Relaxed surfaces of InScF6 (P2/c)

Miller indices refer to the conventional cell with roughly a = 5.7 Å, b = 5.3 Å, c = 7.7 Å, beta = 95.3°. A slab's termination, or an adsorbate's site, needn't be the most stable one. Unless it was free, the lattice is the bulk crystal's, which may come from another functional.

A (001) slab (24 F, 4 In and 4 Sc atoms), relaxed in r2SCAN+rVV10 with the first 14 atoms held:
32
Lattice="5.1769 0 0 0 5.6726 0 0 0 30.106" pbc="T T F"
F 3.518 0.654 12.624
F 4.217 3.435 12.644
Sc 2.588 2.364 13.152
In 0 5.2 13.152
F 0.96 1.292 13.661
F 1.659 4.073 13.681
F 3.245 2.127 15.053
F 4.404 4.964 15.053
F 1.659 0.181 16.425
F 0.96 2.962 16.445
Sc 2.588 1.891 16.954
In 0 4.727 16.954
F 4.217 0.82 17.462
F 3.518 3.601 17.482
F 3.356 3.05 7.585
F 1.453 1.159 8.715
F 0.865 3.971 8.778
Sc 2.521 2.851 9.219
In 5.144 5.654 9.453
F 4.088 1.665 9.823
F 3.441 4.602 9.841
F 1.952 2.597 11.243
F 0.834 5.424 11.281
F 1.838 1.644 18.808
F 0.685 4.496 18.909
F 4.249 2.455 20.222
F 3.595 5.479 20.23
Sc 2.574 1.456 20.604
In 0.004 4.254 20.898
F 1.728 3.111 21.241
F 1.117 0.332 21.332
F 4.292 4 22.611

A (001) slab (48 F, 8 In and 8 Sc atoms), relaxed in r2SCAN+rVV10:
64
Lattice="5.6726 0 0 0 10.3537 0 0 0 30.106" pbc="T T F"
F 1.407 1.322 8.081
F 4.187 6.467 8.081
F 1.625 8.981 8.692
F 4.411 9.086 8.676
F 1.077 3.783 8.835
F 3.869 3.929 8.844
In 0.23 0.05 9.3
F 4.268 1.374 9.292
In 5.401 5.273 9.339
F 1.518 6.384 9.285
Sc 3.077 7.705 9.338
Sc 2.552 2.485 9.384
F 1.631 1.047 10.489
F 4.458 6.748 10.487
F 2.632 3.279 11.226
F 5.491 4.387 11.22
F 2.533 8.327 11.17
F 5.311 9.694 11.164
F 3.402 0.987 12.644
F 0.625 6.838 12.609
F 0.553 1.762 12.773
F 3.336 6.065 12.762
In 5.168 0.02 13.125
Sc 2.334 2.616 13.149
In 5.173 5.175 13.117
Sc 2.334 7.761 13.13
F 1.284 4.253 13.647
F 4.064 8.679 13.584
F 1.28 9.423 13.555
F 4.058 3.517 13.663
F 4.999 5.888 15.05
F 2.087 7.179 15.042
F 4.928 0.711 15.056
F 2.167 2.002 15.064
F 0.196 8.693 16.443
F 0.191 3.502 16.522
F 2.971 9.43 16.459
F 2.974 4.246 16.551
Sc 1.921 2.584 16.976
In 4.759 5.196 16.981
Sc 1.92 7.792 16.957
In 4.754 10.352 16.989
F 0.918 0.888 17.344
F 3.702 6.939 17.333
F 3.629 1.662 17.497
F 0.852 6.164 17.462
F 1.722 3.15 18.936
F 4.616 4.518 18.942
F 1.623 8.456 18.88
F 4.436 9.564 18.886
F 5.47 1.571 19.619
F 2.623 6.224 19.617
Sc 1.702 7.662 20.722
In 4.526 0.096 20.767
F 2.736 1.207 20.821
Sc 1.178 2.529 20.768
In 4.024 5.227 20.806
F 5.659 6.551 20.814
F 3.178 8.96 21.271
F 0.386 9.106 21.262
F 2.629 3.804 21.414
F 5.516 3.91 21.43
F 0.067 1.29 22.025
F 2.848 6.499 22.025

A (110) slab (36 F, 6 In and 6 Sc atoms), relaxed in r2SCAN+rVV10:
48
Lattice="7.6616 0 0 0.7 7.6478 0 0 0 26.3893" pbc="T T F"
F 4.927 3.255 7.659
F 1.86 0.23 8.115
F 7.512 2.152 8.721
F 2.272 3.536 8.838
F 4.084 5.772 8.821
F 6.402 7.568 8.834
In 0.093 0.2 9.35
Sc 4.278 3.824 9.297
F 0.854 5.782 9.281
In 3.594 0.056 9.426
Sc 0.444 3.86 9.503
F 6.212 4.264 9.914
F 4.238 1.907 9.96
F 1.815 0.472 10.526
F 7.001 0.307 11.294
F 0.778 3.167 11.281
F 3.552 4.183 11.255
F 4.799 6.955 11.307
F 5.771 2.993 12.593
F 7.418 5.474 12.625
F 3.129 1.613 12.739
F 2.253 6.809 12.825
In 3.831 3.504 13.195
In 7.662 3.504 13.195
Sc 4.181 7.328 13.195
Sc 8.012 7.328 13.195
F 5.408 0.2 13.564
F 4.533 5.396 13.651
F 0.244 1.535 13.764
F 1.891 4.015 13.796
F 2.863 0.053 15.082
F 4.109 2.826 15.135
F 6.884 3.842 15.108
F 0.661 6.702 15.096
F 5.846 6.537 15.863
F 3.423 5.102 16.429
F 1.449 2.744 16.475
Sc 7.217 3.148 16.886
In 7.568 6.808 17.04
In 4.068 6.952 16.963
F 6.807 1.226 17.109
Sc 3.383 3.184 17.093
F 3.578 1.237 17.569
F 5.39 3.473 17.551
F 1.959 7.089 17.555
F 7.811 4.857 17.668
F 5.801 6.779 18.275
F 2.734 3.753 18.731

A (111) slab (48 F, 8 In and 8 Sc atoms), relaxed in r2SCAN+rVV10 with the first 24 atoms held:
64
Lattice="7.6798 0 0 2.7914 8.8152 0 0 0 27.7845" pbc="T T F"
In 0 0 11.42
Sc 3.84 0 11.42
F 3.797 4.853 11.666
F 4.108 1.966 11.826
F 1.951 0.195 12.092
F 1.602 3.22 12.4
F 6.984 1.431 12.737
F 2.505 7.355 12.865
Sc 3.491 3.44 13.069
In 7.331 3.44 13.069
F 7.268 8.34 13.273
F 7.677 5.449 13.401
F 5.38 3.66 13.738
F 5.031 6.685 14.046
F 2.873 4.915 14.312
F 3.184 2.027 14.472
Sc 3.142 6.88 14.718
In 6.981 6.88 14.718
F 7.987 2.918 14.964
F 0.618 0.03 15.124
F 8.932 7.075 15.39
F 5.792 1.285 15.698
F 6.286 8.311 16.035
F 6.695 5.42 16.163
F 6.692 1.385 6.429
F 1.534 1.818 7.45
F 3.023 4.285 7.871
Sc 7.236 2.08 8.03
F 7.515 3.986 8.377
F 7.318 6.849 8.445
F 5.238 2.246 8.532
In 3.213 2.284 8.464
F 5.067 5.148 9.192
F 3.205 0.546 9.548
Sc 6.978 5.523 9.697
F 7.837 1.27 9.765
In 3.112 5.291 9.773
F 3.371 7.336 10.037
F 2.51 3.258 10.085
F 8.889 5.664 10.368
F 8.513 8.654 10.76
F 6.79 3.963 11.134
F 6.315 6.876 11.069
In 3.847 1.519 16.388
Sc 7.685 1.528 16.362
F 4.251 3.513 16.629
F 3.731 6.377 16.587
F 1.893 1.689 17.03
F 1.547 4.773 17.366
F 7.155 3.028 17.662
F 7.809 7.068 17.688
F 7.516 0.235 17.941
Sc 7.37 5.022 17.981
In 3.516 4.884 18.054
F 4.499 0.831 18.267
F 5.485 5.247 18.581
F 3.145 3.405 19.285
Sc 7.339 7.949 19.325
F 2.979 6.497 19.36
F 5.378 8.022 19.543
F 7.594 5.979 19.808
In 3.31 8.451 19.786
F 8.923 8.475 20.341
F 0.968 0.849 21.206

A (001) slab (72 F, 12 In and 12 Sc atoms), relaxed in r2SCAN+rVV10 with the first 36 atoms held:
96
Lattice="5.6726 0 0 0 10.3537 0 0 0 37.709" pbc="T T F"
F 4.964 0.773 15.053
F 2.127 1.932 15.053
F 4.964 5.949 15.053
F 2.127 7.109 15.053
F 0.181 3.518 16.425
F 2.962 4.217 16.445
F 0.181 8.694 16.425
F 2.962 9.394 16.445
In 4.727 0 16.954
Sc 1.891 2.588 16.954
In 4.727 5.177 16.954
Sc 1.891 7.765 16.954
F 0.82 0.96 17.462
F 3.601 1.659 17.482
F 0.82 6.137 17.462
F 3.601 6.836 17.482
F 1.655 3.245 18.855
F 4.491 4.404 18.855
F 1.655 8.422 18.855
F 4.491 9.581 18.855
F 2.49 0.96 20.247
F 5.381 1.659 20.227
F 2.49 6.137 20.247
F 5.381 6.836 20.227
In 4.255 0 20.755
Sc 1.418 2.588 20.755
In 4.255 5.177 20.755
Sc 1.418 7.765 20.755
F 3.128 3.518 21.284
F 0.347 4.217 21.264
F 3.128 8.694 21.284
F 0.347 9.394 21.264
F 4.018 0.773 22.656
F 1.182 1.932 22.656
F 4.018 5.949 22.656
F 1.182 7.109 22.656
F 1.416 1.32 8.092
F 4.196 6.464 8.1
F 1.635 8.976 8.709
F 4.419 9.083 8.691
F 1.084 3.779 8.853
F 3.879 3.926 8.862
In 0.24 0.047 9.311
F 4.278 1.371 9.303
F 1.529 6.38 9.304
Sc 2.561 2.481 9.397
In 5.411 5.27 9.359
Sc 3.086 7.703 9.357
F 1.648 1.035 10.497
F 4.474 6.753 10.502
F 2.636 3.273 11.24
F 5.496 4.389 11.242
F 2.541 8.321 11.192
F 5.322 9.69 11.177
F 0.631 6.836 12.634
F 3.407 0.986 12.655
F 0.555 1.765 12.753
F 3.341 6.061 12.757
In 5.177 0.026 13.133
In 5.172 5.175 13.141
Sc 2.332 2.611 13.162
Sc 2.342 7.751 13.15
F 4.06 8.697 13.612
F 1.274 9.404 13.586
F 4.052 3.518 13.685
F 1.279 4.246 13.67
F 4.93 8.695 24.024
F 2.03 9.422 24.039
F 4.921 3.52 24.097
F 2.035 4.227 24.123
Sc 0.977 7.788 24.547
Sc 0.967 2.575 24.559
In 3.805 5.202 24.576
In 3.809 10.352 24.568
F 5.641 0.884 24.952
F 2.754 6.942 24.956
F 2.678 1.659 25.075
F 5.574 6.163 25.054
F 0.768 3.145 26.517
F 3.66 4.513 26.532
F 0.673 8.45 26.469
F 3.486 9.566 26.467
F 4.508 1.577 27.207
F 1.661 6.212 27.212
Sc 0.748 7.658 28.312
In 3.571 0.094 28.35
F 1.78 1.203 28.405
Sc 0.223 2.526 28.352
In 3.07 5.224 28.398
F 4.704 6.548 28.406
F 5.103 9.103 28.847
F 2.225 8.956 28.856
F 1.674 3.8 29
F 4.562 3.906 29.018
F 4.786 1.287 29.609
F 1.894 6.497 29.617
